Relaxed structures from a DFT study of an adlayer of atomic Al on Pt(111)

They can include metastable forms and reference structures, such as a clean host or a free molecule. Learned potentials proposed many of the starting structures, and made any amorphous part.

A slab (Al15Pt76), relaxed in rev-vdW-DF2 with the first 38 atoms held:
91
Lattice="12.1874 0 0 -6.0937 10.5546 0 0 0 22.5" pbc="T T F"
Pt 0 0 6
Pt 4.811 0.555 6
Pt 9.622 1.111 6
Pt 2.245 1.667 6
Pt 7.056 2.222 6
Pt -0.321 2.777 6
Pt 4.49 3.333 6
Pt 9.301 3.889 6
Pt 1.924 4.444 6
Pt 6.735 5 6
Pt -0.641 5.555 6
Pt 4.169 6.111 6
Pt -3.207 6.666 6
Pt 1.604 7.222 6
Pt 6.414 7.777 6
Pt -0.962 8.333 6
Pt 3.849 8.888 6
Pt -3.528 9.444 6
Pt 1.283 9.999 6
Pt 3.207 0.37 8.283
Pt 8.018 0.926 8.283
Pt 0.641 1.481 8.283
Pt 5.452 2.037 8.283
Pt 10.263 2.592 8.283
Pt 2.886 3.148 8.283
Pt 7.697 3.703 8.283
Pt 0.321 4.259 8.283
Pt 5.132 4.814 8.283
Pt -2.245 5.37 8.283
Pt 2.566 5.925 8.283
Pt 7.377 6.481 8.283
Pt 0 7.036 8.283
Pt 4.811 7.592 8.283
Pt -2.566 8.147 8.283
Pt 2.245 8.703 8.283
Pt -5.132 9.258 8.283
Pt -0.321 9.814 8.283
Pt 4.49 10.369 8.283
Pt 5.445 9.061 10.545
Pt 1.625 0.175 10.568
Pt 6.421 0.743 10.567
Pt 11.229 1.293 10.554
Pt 3.85 1.854 10.586
Pt 8.648 2.417 10.568
Pt 1.276 2.951 10.595
Pt 6.09 3.522 10.593
Pt -1.29 4.062 10.598
Pt 3.514 4.617 10.563
Pt 8.343 5.184 10.608
Pt 0.956 5.731 10.572
Pt 5.783 6.286 10.554
Pt -1.602 6.832 10.58
Pt 3.203 7.409 10.566
Pt -4.141 7.958 10.573
Pt 0.652 8.51 10.559
Pt -1.911 9.629 10.575
Pt 2.886 10.168 10.562
Pt 4.842 0.533 12.941
Pt 9.606 1.082 12.853
Pt 4.161 6.101 12.854
Pt 1.6 7.175 12.946
Pt 6.446 7.763 12.858
Pt -0.928 8.311 12.888
Pt 1.269 10.001 12.939
Pt -6.069 10.517 12.853
Pt 2.25 1.626 12.984
Pt 7.051 2.197 12.955
Pt -0.335 2.722 12.977
Pt 4.465 3.337 12.969
Pt 9.288 3.853 13.006
Pt 1.906 4.436 12.957
Pt 6.719 5.004 12.994
Pt -0.63 5.542 12.964
Pt -3.181 6.658 13.032
Pt 3.875 8.872 13.016
Pt -3.495 9.417 12.978
Al 0.599 8.493 14.85
Al 3.297 0.316 14.949
Al 0.571 1.254 14.93
Al 5.483 1.977 14.912
Al 10.179 2.358 14.94
Al 0.32 4.271 14.917
Al 4.979 4.962 14.939
Al 7.286 6.641 14.939
Al 3.206 7.227 14.873
Al -2.341 8.198 14.936
Al 5.704 9.067 14.854
Al 2.84 10.323 14.872
Al 2.818 3.169 14.971
Al 7.622 3.663 14.974
Al -2.196 5.325 14.992

A slab (Al19Pt76), relaxed in rev-vdW-DF2 with the first 38 atoms held:
95
Lattice="12.1874 0 0 -6.0937 10.5546 0 0 0 22.5" pbc="T T F"
Pt 0 0 6
Pt 4.811 0.555 6
Pt 9.622 1.111 6
Pt 2.245 1.667 6
Pt 7.056 2.222 6
Pt -0.321 2.777 6
Pt 4.49 3.333 6
Pt 9.301 3.889 6
Pt 1.924 4.444 6
Pt 6.735 5 6
Pt -0.641 5.555 6
Pt 4.169 6.111 6
Pt -3.207 6.666 6
Pt 1.604 7.222 6
Pt 6.414 7.777 6
Pt -0.962 8.333 6
Pt 3.849 8.888 6
Pt -3.528 9.444 6
Pt 1.283 9.999 6
Pt 3.207 0.37 8.283
Pt 8.018 0.926 8.283
Pt 0.641 1.481 8.283
Pt 5.452 2.037 8.283
Pt 10.263 2.592 8.283
Pt 2.886 3.148 8.283
Pt 7.697 3.703 8.283
Pt 0.321 4.259 8.283
Pt 5.132 4.814 8.283
Pt -2.245 5.37 8.283
Pt 2.566 5.925 8.283
Pt 7.377 6.481 8.283
Pt 0 7.036 8.283
Pt 4.811 7.592 8.283
Pt -2.566 8.147 8.283
Pt 2.245 8.703 8.283
Pt -5.132 9.258 8.283
Pt -0.321 9.814 8.283
Pt 4.49 10.369 8.283
Pt 1.605 0.181 10.573
Pt 6.416 0.737 10.573
Pt 11.227 1.292 10.573
Pt 3.85 1.848 10.573
Pt 8.661 2.403 10.573
Pt 1.285 2.959 10.573
Pt 6.096 3.514 10.573
Pt -1.281 4.07 10.573
Pt 3.53 4.625 10.573
Pt 8.341 5.181 10.573
Pt 0.964 5.736 10.573
Pt 5.775 6.292 10.573
Pt -1.602 6.847 10.573
Pt 3.209 7.403 10.573
Pt -4.168 7.958 10.573
Pt 0.643 8.514 10.573
Pt 5.454 9.069 10.573
Pt -1.923 9.625 10.573
Pt 2.888 10.18 10.573
Pt 4.814 0.554 12.952
Pt 9.626 1.11 12.952
Pt 2.248 1.665 12.951
Pt 7.059 2.22 12.952
Pt -0.317 2.776 12.952
Pt 4.494 3.332 12.952
Pt 9.305 3.887 12.952
Pt 1.928 4.443 12.951
Pt 6.739 4.998 12.952
Pt -0.637 5.554 12.951
Pt 4.173 6.109 12.952
Pt -3.203 6.665 12.951
Pt 1.608 7.22 12.951
Pt 6.418 7.776 12.952
Pt -0.958 8.331 12.951
Pt 3.853 8.886 12.952
Pt -3.524 9.442 12.951
Pt 1.287 9.998 12.952
Pt -6.09 10.553 12.952
Al 1.605 0.184 15.003
Al 6.415 0.739 15.003
Al 11.227 1.294 15.003
Al 3.849 1.85 15.003
Al 8.661 2.406 15.003
Al 1.284 2.962 15.003
Al 6.095 3.517 15.003
Al -1.281 4.073 15.003
Al 3.529 4.628 15.003
Al 8.341 5.184 15.003
Al 0.964 5.739 15.003
Al 5.775 6.294 15.003
Al -1.602 6.851 15.003
Al 3.209 7.405 15.003
Al -4.167 7.961 15.003
Al 0.643 8.516 15.003
Al 5.454 9.071 15.003
Al -1.924 9.627 15.003
Al 2.888 10.182 15.003

A slab (Al19Pt76), relaxed in rev-vdW-DF2 with the first 38 atoms held:
95
Lattice="12.1874 0 0 -6.0937 10.5546 0 0 0 22.5" pbc="T T F"
Pt 0 0 6
Pt 4.811 0.555 6
Pt 9.622 1.111 6
Pt 2.245 1.667 6
Pt 7.056 2.222 6
Pt -0.321 2.777 6
Pt 4.49 3.333 6
Pt 9.301 3.889 6
Pt 1.924 4.444 6
Pt 6.735 5 6
Pt -0.641 5.555 6
Pt 4.169 6.111 6
Pt -3.207 6.666 6
Pt 1.604 7.222 6
Pt 6.414 7.777 6
Pt -0.962 8.333 6
Pt 3.849 8.888 6
Pt -3.528 9.444 6
Pt 1.283 9.999 6
Pt 3.207 0.37 8.283
Pt 8.018 0.926 8.283
Pt 0.641 1.481 8.283
Pt 5.452 2.037 8.283
Pt 10.263 2.592 8.283
Pt 2.886 3.148 8.283
Pt 7.697 3.703 8.283
Pt 0.321 4.259 8.283
Pt 5.132 4.814 8.283
Pt -2.245 5.37 8.283
Pt 2.566 5.925 8.283
Pt 7.377 6.481 8.283
Pt 0 7.036 8.283
Pt 4.811 7.592 8.283
Pt -2.566 8.147 8.283
Pt 2.245 8.703 8.283
Pt -5.132 9.258 8.283
Pt -0.321 9.814 8.283
Pt 4.49 10.369 8.283
Pt 1.603 0.185 10.575
Pt 6.415 0.74 10.575
Pt 11.225 1.296 10.575
Pt 3.849 1.851 10.575
Pt 8.66 2.407 10.574
Pt 1.283 2.962 10.575
Pt 6.094 3.518 10.574
Pt -1.283 4.074 10.575
Pt 3.528 4.628 10.575
Pt 8.339 5.186 10.575
Pt 0.962 5.739 10.575
Pt 5.772 6.295 10.575
Pt -1.604 6.851 10.575
Pt 3.207 7.406 10.575
Pt -4.17 7.963 10.575
Pt 0.642 8.517 10.575
Pt 5.452 9.073 10.575
Pt -1.924 9.629 10.575
Pt 2.886 10.184 10.575
Pt 0.001 -0.001 12.955
Pt 4.811 0.556 12.955
Pt 9.622 1.11 12.955
Pt 2.245 1.666 12.955
Pt 7.056 2.221 12.955
Pt -0.32 2.777 12.955
Pt 4.491 3.333 12.955
Pt 9.301 3.887 12.954
Pt 1.926 4.443 12.955
Pt 6.736 4.999 12.954
Pt -0.641 5.554 12.954
Pt 4.17 6.11 12.955
Pt -3.206 6.665 12.954
Pt 1.604 7.221 12.954
Pt 6.416 7.776 12.954
Pt -0.961 8.332 12.954
Pt 3.85 8.887 12.955
Pt -3.527 9.443 12.955
Pt 1.283 9.999 12.954
Al 3.207 0.371 15.012
Al 8.017 0.926 15.011
Al 0.641 1.482 15.012
Al 5.451 2.037 15.012
Al 10.262 2.592 15.012
Al 2.886 3.147 15.013
Al 7.697 3.703 15.012
Al 0.322 4.258 15.012
Al 5.132 4.815 15.011
Al -2.246 5.37 15.009
Al 2.566 5.925 15.01
Al 7.376 6.48 15.012
Al 0 7.037 15.012
Al 4.811 7.592 15.013
Al -2.566 8.148 15.011
Al 2.245 8.703 15.011
Al -5.131 9.259 15.011
Al -0.321 9.815 15.01
Al 4.49 10.369 15.012

A slab (Al20Pt76), relaxed in rev-vdW-DF2 with the first 38 atoms held:
96
Lattice="12.1874 0 0 -6.0937 10.5546 0 0 0 22.5" pbc="T T F"
Pt 0 0 6
Pt 4.811 0.555 6
Pt 9.622 1.111 6
Pt 2.245 1.667 6
Pt 7.056 2.222 6
Pt -0.321 2.777 6
Pt 4.49 3.333 6
Pt 9.301 3.889 6
Pt 1.924 4.444 6
Pt 6.735 5 6
Pt -0.641 5.555 6
Pt 4.169 6.111 6
Pt -3.207 6.666 6
Pt 1.604 7.222 6
Pt 6.414 7.777 6
Pt -0.962 8.333 6
Pt 3.849 8.888 6
Pt -3.528 9.444 6
Pt 1.283 9.999 6
Pt 3.207 0.37 8.283
Pt 8.018 0.926 8.283
Pt 0.641 1.481 8.283
Pt 5.452 2.037 8.283
Pt 10.263 2.592 8.283
Pt 2.886 3.148 8.283
Pt 7.697 3.703 8.283
Pt 0.321 4.259 8.283
Pt 5.132 4.814 8.283
Pt -2.245 5.37 8.283
Pt 2.566 5.925 8.283
Pt 7.377 6.481 8.283
Pt 0 7.036 8.283
Pt 4.811 7.592 8.283
Pt -2.566 8.147 8.283
Pt 2.245 8.703 8.283
Pt -5.132 9.258 8.283
Pt -0.321 9.814 8.283
Pt 4.49 10.369 8.283
Pt 6.407 0.749 10.507
Pt 11.247 1.316 10.538
Pt 8.651 2.41 10.524
Pt -1.244 4.066 10.548
Pt 2.894 10.143 10.528
Pt 1.617 0.173 10.555
Pt 3.843 1.887 10.569
Pt 1.293 2.973 10.612
Pt 6.066 3.532 10.596
Pt 8.337 5.2 10.556
Pt 1.01 5.738 10.606
Pt 5.762 6.299 10.611
Pt -1.606 6.863 10.571
Pt 3.199 7.369 10.621
Pt -4.185 7.966 10.61
Pt 0.634 8.464 10.581
Pt 5.448 9.032 10.577
Pt -1.922 9.602 10.589
Pt 3.537 4.622 10.664
Pt 12.127 0.001 12.815
Pt 4.817 0.593 12.803
Pt 9.62 1.075 12.802
Pt 9.377 3.875 12.829
Pt -0.614 5.551 12.813
Pt 1.244 10.009 12.775
Pt 2.244 1.637 12.913
Pt 7.105 2.239 12.906
Pt 6.784 4.997 12.908
Pt -3.177 6.687 12.947
Pt 4.199 6.1 13.047
Pt 3.795 8.854 12.964
Pt -3.527 9.469 13.009
Pt 1.918 4.4 13.071
Pt 6.418 7.846 13.128
Pt -0.931 8.383 13.129
Pt -0.345 2.729 13.154
Pt 4.495 3.304 13.245
Pt 1.568 7.218 13.223
Al 6.309 0.814 14.805
Al 8.98 2.314 14.83
Al 3.621 0.276 14.932
Al 0.196 4.56 14.942
Al 8.652 5.051 14.907
Al 6.031 6.156 14.949
Al -1.44 6.625 14.907
Al 4.427 10.382 14.862
Al 1.028 0.043 14.976
Al 6.489 3.527 14.984
Al -3.797 8.031 15.007
Al 1.927 9.36 15.016
Al 1.944 2.567 15.138
Al 3.308 4.91 15.078
Al 3.787 7.556 15.108
Al -0.639 2.181 15.683
Al 1.254 6.886 15.746
Al -0.708 8.95 15.682
Al 4.384 2.645 16.05
Al 6.067 8.457 16.173

A slab (Al20Pt76), relaxed in rev-vdW-DF2 with the first 38 atoms held:
96
Lattice="12.1874 0 0 -6.0937 10.5546 0 0 0 22.5" pbc="T T F"
Pt 0 0 6
Pt 4.811 0.555 6
Pt 9.622 1.111 6
Pt 2.245 1.667 6
Pt 7.056 2.222 6
Pt -0.321 2.777 6
Pt 4.49 3.333 6
Pt 9.301 3.889 6
Pt 1.924 4.444 6
Pt 6.735 5 6
Pt -0.641 5.555 6
Pt 4.169 6.111 6
Pt -3.207 6.666 6
Pt 1.604 7.222 6
Pt 6.414 7.777 6
Pt -0.962 8.333 6
Pt 3.849 8.888 6
Pt -3.528 9.444 6
Pt 1.283 9.999 6
Pt 3.207 0.37 8.283
Pt 8.018 0.926 8.283
Pt 0.641 1.481 8.283
Pt 5.452 2.037 8.283
Pt 10.263 2.592 8.283
Pt 2.886 3.148 8.283
Pt 7.697 3.703 8.283
Pt 0.321 4.259 8.283
Pt 5.132 4.814 8.283
Pt -2.245 5.37 8.283
Pt 2.566 5.925 8.283
Pt 7.377 6.481 8.283
Pt 0 7.036 8.283
Pt 4.811 7.592 8.283
Pt -2.566 8.147 8.283
Pt 2.245 8.703 8.283
Pt -5.132 9.258 8.283
Pt -0.321 9.814 8.283
Pt 4.49 10.369 8.283
Pt 1.607 0.182 10.575
Pt 6.398 0.737 10.559
Pt 11.241 1.294 10.558
Pt 3.856 1.849 10.593
Pt 8.669 2.419 10.555
Pt 1.285 2.959 10.576
Pt 6.086 3.529 10.558
Pt -1.286 4.068 10.593
Pt 3.532 4.629 10.575
Pt 8.351 5.177 10.588
Pt 0.965 5.738 10.574
Pt 5.778 6.295 10.576
Pt -1.604 6.849 10.571
Pt 3.212 7.41 10.591
Pt -4.168 7.961 10.577
Pt 0.638 8.505 10.559
Pt 5.447 9.067 10.589
Pt -1.923 9.637 10.587
Pt 2.898 10.167 10.56
Pt 9.628 1.11 12.859
Pt 2.257 1.674 12.943
Pt 7.071 2.228 12.859
Pt 1.934 4.453 12.928
Pt -0.634 5.561 12.937
Pt 4.177 6.121 12.944
Pt -3.185 6.671 12.941
Pt 6.416 7.769 12.948
Pt -0.945 8.364 12.944
Pt -3.53 9.461 12.948
Pt 1.285 10.01 12.869
Pt 12.169 0.003 12.952
Pt -0.315 2.773 12.976
Pt 4.515 3.343 12.982
Pt 6.761 4.983 12.951
Pt 1.603 7.242 12.974
Pt 4.85 0.581 13.058
Pt 9.309 3.854 13.061
Pt 3.825 8.915 13.06
Al 8.027 0.934 14.759
Al 1.52 0.215 14.969
Al 10.965 1.278 14.956
Al 3.777 1.916 14.989
Al 1.272 2.977 14.996
Al 6.272 3.303 14.96
Al -1.181 4.128 14.987
Al 3.538 4.618 14.996
Al 8.355 5.262 14.966
Al 0.983 5.761 14.995
Al 5.812 6.212 14.971
Al -1.531 6.927 14.968
Al 3.204 7.311 14.986
Al -4.159 7.968 15.005
Al 0.753 8.765 14.963
Al 5.514 9.041 14.967
Al -1.974 9.604 14.963
Al 5.783 0.685 16.14
Al 8.947 3.003 16.133
Al 3.256 9.655 16.141

A slab (Al20Pt76), relaxed in rev-vdW-DF2 with the first 38 atoms held:
96
Lattice="12.1874 0 0 -6.0937 10.5546 0 0 0 22.5" pbc="T T F"
Pt 0 0 6
Pt 4.811 0.555 6
Pt 9.622 1.111 6
Pt 2.245 1.667 6
Pt 7.056 2.222 6
Pt -0.321 2.777 6
Pt 4.49 3.333 6
Pt 9.301 3.889 6
Pt 1.924 4.444 6
Pt 6.735 5 6
Pt -0.641 5.555 6
Pt 4.169 6.111 6
Pt -3.207 6.666 6
Pt 1.604 7.222 6
Pt 6.414 7.777 6
Pt -0.962 8.333 6
Pt 3.849 8.888 6
Pt -3.528 9.444 6
Pt 1.283 9.999 6
Pt 3.207 0.37 8.283
Pt 8.018 0.926 8.283
Pt 0.641 1.481 8.283
Pt 5.452 2.037 8.283
Pt 10.263 2.592 8.283
Pt 2.886 3.148 8.283
Pt 7.697 3.703 8.283
Pt 0.321 4.259 8.283
Pt 5.132 4.814 8.283
Pt -2.245 5.37 8.283
Pt 2.566 5.925 8.283
Pt 7.377 6.481 8.283
Pt 0 7.036 8.283
Pt 4.811 7.592 8.283
Pt -2.566 8.147 8.283
Pt 2.245 8.703 8.283
Pt -5.132 9.258 8.283
Pt -0.321 9.814 8.283
Pt 4.49 10.369 8.283
Pt 8.638 2.398 10.542
Pt -1.609 6.841 10.517
Pt -1.905 9.643 10.546
Pt 1.591 0.192 10.555
Pt 6.426 0.729 10.609
Pt 11.249 1.301 10.591
Pt 3.882 1.866 10.589
Pt 1.287 2.973 10.586
Pt 6.073 3.511 10.606
Pt -1.259 4.042 10.555
Pt 3.541 4.613 10.643
Pt 8.332 5.181 10.556
Pt 1 5.742 10.589
Pt 5.76 6.301 10.588
Pt 3.208 7.382 10.588
Pt -4.186 7.963 10.565
Pt 0.684 8.514 10.58
Pt 5.464 9.084 10.575
Pt 2.862 10.178 10.559
Pt 9.634 1.103 12.828
Pt 2.287 1.643 12.834
Pt -0.654 5.544 12.809
Pt -0.924 8.296 12.793
Pt 3.856 8.929 12.825
Pt 9.35 3.862 12.855
Pt 6.76 5.016 12.896
Pt -3.222 6.692 12.93
Pt -3.496 9.478 12.86
Pt 4.878 0.533 12.975
Pt 7.069 2.227 12.979
Pt 1.895 4.411 13.012
Pt 4.163 6.12 13.008
Pt 6.409 7.865 13.014
Pt 0.041 0.033 13.093
Pt 1.597 7.219 13.124
Pt -0.332 2.762 13.17
Pt 4.478 3.327 13.221
Pt 1.305 9.958 13.221
Al -1.528 6.817 14.836
Al 3.301 0.401 14.899
Al 8.805 2.278 14.873
Al 8.67 5.088 14.907
Al 5.883 6.276 14.87
Al 3.536 7.749 14.931
Al -4.013 8.189 14.887
Al 4.273 10.413 14.859
Al 1.735 2.649 14.975
Al 6.42 3.718 15.006
Al 0.161 4.75 14.979
Al -0.68 9.245 15.029
Al 6.149 1.149 15.075
Al 3.106 5.086 15.065
Al 0.74 0.192 15.517
Al -0.848 2.394 15.676
Al 1.101 7.167 15.654
Al 1.831 9.839 15.74
Al 4.192 2.84 15.933
Al 5.847 8.441 16.241

A slab (Al20Pt76), relaxed in rev-vdW-DF2 with the first 38 atoms held:
96
Lattice="12.1874 0 0 -6.0937 10.5546 0 0 0 22.5" pbc="T T F"
Pt 0 0 6
Pt 4.811 0.555 6
Pt 9.622 1.111 6
Pt 2.245 1.667 6
Pt 7.056 2.222 6
Pt -0.321 2.777 6
Pt 4.49 3.333 6
Pt 9.301 3.889 6
Pt 1.924 4.444 6
Pt 6.735 5 6
Pt -0.641 5.555 6
Pt 4.169 6.111 6
Pt -3.207 6.666 6
Pt 1.604 7.222 6
Pt 6.414 7.777 6
Pt -0.962 8.333 6
Pt 3.849 8.888 6
Pt -3.528 9.444 6
Pt 1.283 9.999 6
Pt 3.207 0.37 8.283
Pt 8.018 0.926 8.283
Pt 0.641 1.481 8.283
Pt 5.452 2.037 8.283
Pt 10.263 2.592 8.283
Pt 2.886 3.148 8.283
Pt 7.697 3.703 8.283
Pt 0.321 4.259 8.283
Pt 5.132 4.814 8.283
Pt -2.245 5.37 8.283
Pt 2.566 5.925 8.283
Pt 7.377 6.481 8.283
Pt 0 7.036 8.283
Pt 4.811 7.592 8.283
Pt -2.566 8.147 8.283
Pt 2.245 8.703 8.283
Pt -5.132 9.258 8.283
Pt -0.321 9.814 8.283
Pt 4.49 10.369 8.283
Pt 11.225 1.288 10.508
Pt 3.509 4.632 10.545
Pt 1.624 0.187 10.587
Pt 6.416 0.745 10.577
Pt 3.833 1.841 10.569
Pt 8.655 2.424 10.595
Pt 1.317 2.959 10.58
Pt 6.113 3.506 10.568
Pt -1.29 4.087 10.584
Pt 8.356 5.168 10.572
Pt 0.968 5.734 10.614
Pt 5.797 6.308 10.562
Pt -1.583 6.85 10.581
Pt 3.197 7.423 10.572
Pt -4.185 7.962 10.585
Pt 0.636 8.511 10.588
Pt 5.445 9.042 10.597
Pt -1.93 9.607 10.58
Pt 2.888 10.162 10.576
Pt 9.623 1.107 12.831
Pt -0.275 2.769 12.788
Pt 4.514 3.364 12.825
Pt 4.191 6.112 12.804
Pt -3.188 6.611 12.847
Pt 6.088 10.548 12.819
Pt 4.743 0.552 12.888
Pt 6.777 5.004 12.9
Pt 1.261 10.014 12.919
Pt -0.577 5.561 13.001
Pt 1.634 7.277 12.986
Pt -0.977 8.336 13.026
Pt -3.579 9.407 12.971
Pt 7.05 2.184 13.082
Pt 1.967 4.441 13.103
Pt 3.874 8.905 13.127
Pt 2.257 1.697 13.181
Pt 9.351 3.847 13.171
Pt 6.394 7.756 13.182
Al 11.231 1.368 14.762
Al 5.122 4.953 14.846
Al 7.48 3.783 14.947
Al -0.026 3.893 14.939
Al -2.149 5.698 14.947
Al 3.345 6.983 14.941
Al -3.724 7.785 14.944
Al 6.05 0.491 14.975
Al 4.205 2.412 15.038
Al -5.357 9.865 15.049
Al -2.685 10.428 15.033
Al 8.564 1.102 15.053
Al 0.632 6.43 15.096
Al 1.594 8.966 15.12
Al 2.479 4.462 15.614
Al -1.069 8.383 15.577
Al 4.176 9.463 15.595
Al 1.648 1.829 15.652
Al 5.958 7.392 15.696
Al 9.769 3.325 16.057

A slab (Pt76), relaxed in rev-vdW-DF2 with the first 38 atoms held:
76
Lattice="12.1874 0 0 -6.0937 10.5546 0 0 0 22.5" pbc="T T F"
Pt 0 0 6
Pt 4.811 0.555 6
Pt 9.622 1.111 6
Pt 2.245 1.667 6
Pt 7.056 2.222 6
Pt -0.321 2.777 6
Pt 4.49 3.333 6
Pt 9.301 3.889 6
Pt 1.924 4.444 6
Pt 6.735 5 6
Pt -0.641 5.555 6
Pt 4.169 6.111 6
Pt -3.207 6.666 6
Pt 1.604 7.222 6
Pt 6.414 7.777 6
Pt -0.962 8.333 6
Pt 3.849 8.888 6
Pt -3.528 9.444 6
Pt 1.283 9.999 6
Pt 3.207 0.37 8.283
Pt 8.018 0.926 8.283
Pt 0.641 1.481 8.283
Pt 5.452 2.037 8.283
Pt 10.263 2.592 8.283
Pt 2.886 3.148 8.283
Pt 7.697 3.703 8.283
Pt 0.321 4.259 8.283
Pt 5.132 4.814 8.283
Pt -2.245 5.37 8.283
Pt 2.566 5.925 8.283
Pt 7.377 6.481 8.283
Pt 0 7.036 8.283
Pt 4.811 7.592 8.283
Pt -2.566 8.147 8.283
Pt 2.245 8.703 8.283
Pt -5.132 9.258 8.283
Pt -0.321 9.814 8.283
Pt 4.49 10.369 8.283
Pt 1.606 0.183 10.543
Pt 6.417 0.738 10.543
Pt 11.228 1.293 10.543
Pt 3.852 1.849 10.543
Pt 8.662 2.404 10.543
Pt 1.286 2.96 10.543
Pt 6.097 3.516 10.543
Pt -1.28 4.071 10.543
Pt 3.531 4.627 10.543
Pt 8.342 5.182 10.543
Pt 0.965 5.738 10.543
Pt 5.776 6.293 10.543
Pt -1.601 6.849 10.543
Pt 3.21 7.404 10.543
Pt -4.166 7.96 10.543
Pt 0.645 8.515 10.543
Pt 5.456 9.071 10.543
Pt -1.921 9.626 10.543
Pt 2.89 10.181 10.543
Pt 0.008 0.008 12.837
Pt 4.819 0.563 12.837
Pt 9.63 1.118 12.837
Pt 2.253 1.674 12.836
Pt 7.064 2.229 12.836
Pt -0.313 2.785 12.837
Pt 4.499 3.34 12.837
Pt 9.309 3.896 12.836
Pt 1.932 4.452 12.837
Pt 6.744 5.007 12.837
Pt -0.633 5.563 12.836
Pt 4.178 6.118 12.836
Pt -3.198 6.673 12.836
Pt 1.613 7.229 12.837
Pt 6.423 7.785 12.837
Pt -0.954 8.339 12.836
Pt 3.857 8.896 12.837
Pt -3.52 9.451 12.837
Pt 1.291 10.006 12.837
